Relaxed structures from a DFT study of gaseous B(OMe)3; name: trimethoxyborane

They can include metastable forms and fragments. An ion may have rearranged or come apart. Learned potentials proposed many of the starting structures.

The neutral form of B(OMe)3 (1 B, 3 C, 9 H and 3 O atoms, singlet), relaxed in ωB97X-D3(BJ):
16
pbc="F F F"
B -0.001 0 0
C 2.314 0.674 0.017
O 1.033 0.667 -0.598
H 2.989 1.262 -0.621
H 2.711 -0.348 0.121
H 2.271 1.132 1.018
C -1.438 0.677 -1.813
O -1.238 -0.01 -0.585
H -2.489 0.541 -2.104
H -0.787 0.273 -2.604
H -1.227 1.752 -1.705
C -0.876 -1.351 1.795
O 0.202 -0.657 1.183
H -0.498 -1.803 2.724
H -1.703 -0.665 2.037
H -1.264 -2.144 1.137

The cation of B(OMe)3 (1 B, 3 C, 9 H and 3 O atoms, charge +1, doublet), relaxed in ωB97X-D3(BJ):
16
pbc="F F F"
B 0.084 -0.015 0.065
C 2.404 0.649 -0.041
O 1.067 0.59 -0.591
H 3.035 1.149 -0.785
H 2.769 -0.369 0.151
H 2.388 1.224 0.896
C -1.37 0.648 -1.892
O -1.225 0.027 -0.68
H -1.84 -0.104 -2.577
H -0.454 1.109 -2.279
H -2.231 1.358 -1.776
C -0.988 -1.285 1.93
O 0.087 -0.627 1.233
H -0.685 -2.327 2.098
H -1.118 -0.778 2.895
H -1.922 -1.25 1.353
